Relaxed structures: amorphous Co60B35Nb5

A learned potential made each cell by melting and quenching, and DFT then relaxed it at 0 K.

A cell of the glass, with its volume free (35 B, 60 Co and 5 Nb atoms), relaxed in r2SCAN:
100
Lattice="9.7179 0 0 0 9.7179 0 0 0 9.7179" pbc="T T T"
Co 7.767 1.521 0.049
B 8.516 3.443 0.035
Co 1.997 3.435 0.277
Co 4.573 5.084 0.282
Co 4.83 7.599 0.334
Co 5.559 2.727 0.55
B 0.518 5.855 0.494
Co 5.582 0.247 0.556
Co 7.335 7.976 0.552
Co 1.258 7.765 0.769
Co 8.113 5.455 0.852
B 9.048 7.317 1.125
Co 2.431 5.686 1.27
Co 2.984 1.487 1.421
Co 0.426 1.61 1.404
Co 0.294 4.159 1.532
B 3.143 7.627 1.497
B 1.552 9.657 1.57
B 6.684 1.543 1.769
Co 7.858 3.165 1.836
B 5.953 7.839 1.996
Co 3.775 3.805 2.087
Co 9.422 9.031 2.244
B 8.385 1.219 2.304
B 1.747 2.89 2.299
Co 4.319 9.064 2.302
Nb 6.118 4.561 2.546
Co 4.554 6.478 2.537
Co 0.311 6.357 2.565
Co 4.911 1.647 2.697
Co 6.967 9.44 2.674
B 8.532 4.867 2.814
Co 7.539 6.867 2.857
Co 2.099 8.352 3.135
B 2.675 6.362 3.196
Co 1.879 4.58 3.409
B 3.091 2.555 3.456
Co 1.739 0.973 3.565
Nb 9.571 2.788 3.848
B 8.619 0.451 3.9
Co 6.966 1.855 3.865
B 3.928 5.145 3.964
B 5.484 0.31 4.138
Co 5.748 7.981 4.137
B 3.802 9.038 4.229
Co 9.128 8.018 4.349
Co 4.838 3.406 4.442
Co 8.786 5.591 4.628
Co 1.382 6.646 4.671
Co 3.798 1.304 4.906
Co 5.936 5.685 4.928
Co 3.752 7.038 4.939
B 0.855 4.702 5.118
B 7.459 7.186 5.126
Co 2.272 3.136 5.257
Co 7.5 3.647 5.302
Co 7.283 9.481 5.319
Co 0.06 0.281 5.495
B 8.177 1.636 5.461
B 1.732 1.304 5.651
Co 2.373 9.065 5.692
B 0.727 8.03 6.005
B 5.71 4.063 6.185
Co 3.759 4.932 6.186
Co 6.025 1.919 6.328
B 9.137 4.356 6.294
Nb 4.886 9.305 6.27
B 4.166 2.83 6.36
B 2.352 6.971 6.403
Co 0.167 2.51 6.48
Co 0.439 6.075 6.729
Co 6.265 7.46 6.73
B 1.227 4.166 6.762
Co 7.718 5.613 6.919
Co 8.672 8.194 6.852
B 5.385 5.652 7.104
Co 8.351 0.966 7.364
Co 1.554 0.668 7.638
Co 2.619 2.989 7.616
Co 3.993 7.116 7.636
B 3.13 9.129 7.665
Co 7.731 3.247 7.826
Co 1.518 7.969 7.968
Co 5.227 3.704 8.06
Co 6.609 9.489 8.191
Co 4.373 1.248 8.332
B 7.431 7.664 8.308
B 6.316 1.857 8.429
Nb 2.356 5.366 8.391
Co 9.658 4.576 8.579
B 4.653 8.918 8.584
Co 0.241 2.224 8.846
Co 9.155 6.849 8.817
Co 6.364 6.027 8.869
B 2.445 1.658 9.151
Nb 9.419 9.378 9.32
B 3.785 3.044 9.396
B 2.952 7.26 9.485
B 6.756 4.163 9.652
Co 2.939 9.359 9.679

A cell of the glass, with its volume free (35 B, 60 Co and 5 Nb atoms), relaxed in r2SCAN:
100
Lattice="9.7173 0 0 0 9.7173 0 0 0 9.7173" pbc="T T T"
Co 7.723 0.031 0.105
Co 2.066 1.748 0.058
Co 4.691 5.232 0.161
B 3.61 0.408 0.323
Co 7.429 4.885 0.259
Co 9.22 6.319 0.608
Co 0.827 3.924 0.704
B 6.262 8.618 0.844
Co 5.79 3.044 1.041
Co 3.186 3.661 1.03
Co 0.471 9.581 1.041
Co 5.329 0.62 1.121
Co 2.446 6.07 1.344
B 8.553 0.964 1.547
B 0.422 1.912 1.474
B 3.681 1.798 1.57
Co 5.926 6.762 1.57
Co 8.289 2.952 1.689
B 6.117 4.854 1.719
B 9.141 4.691 1.835
B 0.933 7.6 1.855
Co 2.678 8.599 1.868
Nb 8.233 8.321 2.238
B 4.07 7.095 2.339
B 2.152 4.596 2.646
Co 7.732 5.762 2.606
Co 1.889 1.03 2.677
Co 4.349 4.994 2.709
B 4.932 2.528 2.752
Co 6.8 1.348 2.903
Co 0.459 5.983 2.867
Co 5.566 8.676 2.872
Co 0.621 3.211 3.018
Co 4.178 0.732 3.309
Co 6.518 3.742 3.323
Co 9.286 0.977 3.367
Co 3.034 2.943 3.476
B 6.682 7.14 3.559
B 3.542 8.405 3.641
Co 2.6 6.554 3.698
Co 0.972 8.521 3.822
B 8.177 2.592 3.918
Co 8.751 4.521 4.15
Co 4.849 6.82 4.412
B 5.898 0.468 4.46
B 1.388 1.889 4.475
B 5.3 4.675 4.498
Co 8.759 7.111 4.513
B 8.759 9.147 4.594
Co 1.397 4.615 4.653
B 3.534 4.931 4.657
Co 5.001 2.478 4.889
B 0.968 6.592 4.916
B 4.662 8.978 4.888
Co 6.885 5.82 5.126
Co 6.763 8.447 5.066
Co 2.862 0.81 5.345
Co 7.676 1.096 5.28
Co 9.684 2.842 5.548
Co 2.942 8.072 5.517
Co 0.368 0.443 5.702
Co 2.895 3.279 5.858
Nb 7.094 3.49 5.985
Co 9.307 5.393 6.259
Co 2.493 5.769 6.295
Co 5.354 0.601 6.413
Co 4.83 4.891 6.393
B 7.963 6.999 6.403
Co 0.459 7.667 6.574
B 1.814 9.242 6.608
B 1.169 4.066 6.85
Nb 5.265 7.548 6.903
B 9.053 1.604 7.05
B 3.593 1.754 6.968
B 4.855 2.916 6.964
Co 1.489 1.94 7.326
Nb 7.983 9.107 7.27
Co 7.059 5.655 7.643
Co 7.227 1.725 7.804
Co 2.58 7.532 7.771
Co 3.264 0.06 7.89
Co 8.834 3.654 7.905
B 3.98 5.925 7.958
B 8.906 6.799 8.05
Co 3.091 4.018 8.191
Co 0.666 9.586 8.246
Co 5.896 3.803 8.411
Co 0.884 5.494 8.367
B 1.103 3.418 8.575
Co 5.741 9.471 8.597
Co 4.457 1.966 8.856
B 2.729 5.898 9.141
Co 7.185 7.387 9.211
Co 9.359 1.863 9.304
B 9.056 8.267 9.315
B 7.541 2.927 9.434
B 6.328 1.611 9.505
Co 1.26 7.592 9.591
B 2.213 9.305 9.598
Nb 4.203 7.794 9.688

A cell of the glass, with its volume free (35 B, 60 Co and 5 Nb atoms), relaxed in r2SCAN:
100
Lattice="9.6947 0 0 0 9.6947 0 0 0 9.6947" pbc="T T T"
Co 4.699 4.162 0.16
B 3.056 2 0.28
Co 6.186 7.363 0.3
Co 0.981 2.403 0.606
Co 8.38 5.529 0.697
Co 4.734 9.511 0.712
Co 2.292 0.243 0.933
Co 7.257 1.342 0.94
B 5.817 5.588 1.099
B 6.714 9.064 1.146
B 9.614 4.015 1.347
Co 8.734 7.748 1.299
Co 2.692 3.897 1.351
Co 3.935 6.261 1.413
Co 9.557 0.565 1.581
Co 4.785 2.21 1.656
Co 6.705 3.877 1.677
B 3.38 8.321 1.724
Nb 1.173 6.03 1.778
B 2.468 1.893 2.027
B 8.75 2.601 2.047
B 4.588 4.427 2.154
B 5.872 0.539 2.274
Co 1.276 8.4 2.326
Co 7.113 6.428 2.547
Co 5.365 8.125 2.601
Co 3.798 0.317 2.938
Co 7.644 9.257 2.889
Co 8.606 4.717 3.041
Co 0.855 3.249 3.075
Co 6.984 2.149 3.233
B 9.645 9.278 3.428
Co 2.861 5.07 3.549
Co 3.104 7.608 3.538
Co 4.972 5.978 3.639
Co 9.188 7.223 3.609
Co 3.132 2.722 3.662
Co 1.677 0.731 3.805
Co 5.233 3.493 3.828
Co 9.019 1.422 3.852
B 0.675 5.1 4.032
B 1.538 6.614 4.139
Nb 5.779 0.322 4.571
B 4.753 7.82 4.642
Co 6.848 7.633 4.654
B 3.605 1.234 4.832
Co 6.711 5.072 4.837
B 8.454 9.191 4.768
B 0.938 2.235 4.861
B 8.393 5.934 4.851
Co 0.98 8.418 5.05
Nb 8.866 3.655 5.45
Co 3.28 9.092 5.436
B 7.813 1.26 5.52
Co 1.856 3.915 5.495
B 8.698 7.549 5.649
B 3.69 2.834 5.693
Co 6.505 2.836 5.71
B 5.396 6.42 5.747
Co 0.49 6.111 5.79
Co 3.181 6.639 5.803
Co 4.487 4.582 5.898
Co 0.023 0.794 6.115
Co 2.179 1.503 6.282
B 6.427 1.063 6.645
Co 4.538 1.326 6.609
Co 5.268 8.299 6.611
Co 7.627 9.1 6.626
B 6.358 4.697 6.802
Co 7.195 6.592 6.818
B 1.06 4.759 7.132
Co 1.661 8.837 7.258
B 3.431 8.015 7.467
Co 0.353 2.966 7.591
B 7.69 3.631 7.64
Co 9.328 7.655 7.567
Co 8.009 1.629 7.656
Co 5.6 3.085 7.826
Co 8.919 5.203 7.808
B 9.393 9.665 7.931
Nb 2.933 3.454 8.038
Co 1.848 6.437 8.003
Nb 4.627 6.056 8.1
B 6.552 7.996 8.129
Co 3.481 0.366 8.371
Co 5.967 0.522 8.485
Co 1.291 1.055 8.493
B 4.825 8.397 8.641
B 7.858 6.845 8.812
Co 6.732 5.005 8.884
B 4.64 1.984 9.231
Co 7.967 9.1 9.185
B 0.017 6.591 9.286
B 9.058 1.207 9.369
Co 0.88 4.641 9.354
Co 8.437 3.181 9.525
Co 3.044 7.849 9.506
Co 0.726 8.523 9.533
B 2.829 5.427 9.566
B 6.261 2.827 9.679

A cell of the glass, with its volume free (35 B, 60 Co and 5 Nb atoms), relaxed in r2SCAN:
100
Lattice="9.7061 0 0 0 9.7061 0 0 0 9.7061" pbc="T T T"
Co 7.949 9.254 0.191
B 4.103 3.969 0.294
Co 2.008 0.568 0.442
Co 7.291 2.161 0.422
Co 6.094 7.75 0.523
B 4.239 8.512 0.549
B 0.319 9.105 0.456
B 0.369 5.944 0.563
Co 9.456 1.486 0.678
B 1.536 2.585 0.679
Co 4.306 6.1 0.739
Co 5.586 0.352 1.158
Co 9.683 3.942 1.167
Co 2.391 4.484 1.16
Nb 2.082 7.58 1.179
Co 9.058 7.516 1.534
B 3.591 0.018 1.637
Co 3.63 2.181 1.569
B 7.66 0.782 1.763
Co 7.356 4.176 1.762
B 8.707 5.635 1.78
B 7.288 8.541 2.053
Co 4.872 4.296 2.153
Co 6.729 6.406 2.41
Co 1.366 2.092 2.549
Co 6.035 2.304 2.476
B 3.326 5.885 2.504
Co 9.46 9.696 2.509
Co 0.944 5.846 2.633
Co 4.388 7.939 2.6
Co 2.178 9.344 3.028
B 0.592 7.804 3.154
B 0.701 3.934 3.251
Co 6.815 0.232 3.395
Co 4.393 0.825 3.461
Nb 8.495 2.454 3.46
Co 2.769 4.159 3.518
B 6.495 4.456 3.522
B 6.234 8.031 3.535
Co 8.601 5.115 3.681
Co 8.237 7.976 3.833
B 0.564 0.973 4.125
B 3.095 2.253 4.104
Co 4.77 5.656 4.071
Co 4.933 3.142 4.43
Nb 2.538 7.015 4.456
B 4.887 7.604 4.611
B 3.785 9.023 4.555
B 0.025 6.767 4.66
Co 1.172 2.715 4.827
Co 0.46 8.858 4.847
B 8.172 0.043 4.891
Co 1.085 5.059 4.996
Co 2.357 0.613 5.086
Nb 7.058 6.395 5.243
Co 6.712 1.518 5.288
Co 7.226 3.9 5.331
Co 6.3 8.806 5.505
Co 3.346 4.431 5.9
B 5.38 4.775 5.94
B 2.905 2.396 6.025
B 9.149 3.283 5.975
Co 4.559 0.807 6.109
Co 9.286 1.237 6.076
Co 8.99 5.286 6.198
Co 4.836 6.661 6.404
Co 3.155 8.53 6.501
Co 0.951 7.112 6.648
Co 8.593 8.511 6.585
B 7.61 2.579 6.709
B 1.079 9.211 6.696
Co 5.514 3.033 6.865
B 1.721 5.292 6.92
Co 1.244 3.437 7.064
B 2.92 6.585 7.143
B 5.088 8.791 7.181
Co 2.206 1.071 7.41
B 3.96 2.052 7.541
Co 6.83 5.08 7.541
B 8.312 6.575 7.503
Nb 6.951 0.621 7.77
Co 6.706 7.696 7.877
Co 4.216 4.953 8.091
Co 8.901 2.693 8.205
Co 9.693 0.269 8.292
B 6.871 3.035 8.327
Co 9.522 5.096 8.443
Co 4.184 7.515 8.537
Co 1.899 8.48 8.497
Co 4.056 0.208 8.689
B 1.024 1.974 8.705
Co 9.461 7.558 8.844
Co 2.847 2.915 8.94
Co 2.013 5.983 8.866
B 5.723 6.203 8.871
B 1.058 3.778 9.134
Co 5.127 2.21 9.204
B 7.977 4.025 9.405
Co 5.969 4.347 9.655
Co 7.706 6.061 9.693
